Relaxed surfaces of RbTe3La2 (P-3m1)

Miller indices refer to the conventional cell with roughly a = 4.7 Å, c = 12.4 Å. A slab's termination, or an adsorbate's site, needn't be the most stable one. Unless it was free, the lattice is the bulk crystal's, which may come from another functional.

A (0001) slab with Rb beyond the crystal's formula (La2Rb2Te3), relaxed in r2SCAN:
7
Lattice="4.6592 0 0 -2.3296 4.035 0 0 0 28.2521" pbc="T T F"
Rb 0 0 8.111
Te 0 2.69 10.433
La 2.33 1.345 12.279
Te 0 0 14.126
La 0 2.69 15.973
Te 2.33 1.345 17.819
Rb 0 0 20.141

A (0001) slab with La2Te3 beyond the crystal's formula (La4RbTe6), relaxed in r2SCAN:
11
Lattice="4.6592 0 0 -2.3296 4.035 0 0 0 35.619" pbc="T T F"
Te 0 2.69 7.978
La 2.33 1.345 9.554
Te 0 0 11.632
La 0 2.69 13.551
Te 2.33 1.345 15.324
Rb 0 0 17.809
Te 0 2.69 20.295
La 2.33 1.345 22.068
Te 0 0 23.987
La 0 2.69 26.065
Te 2.33 1.345 27.641
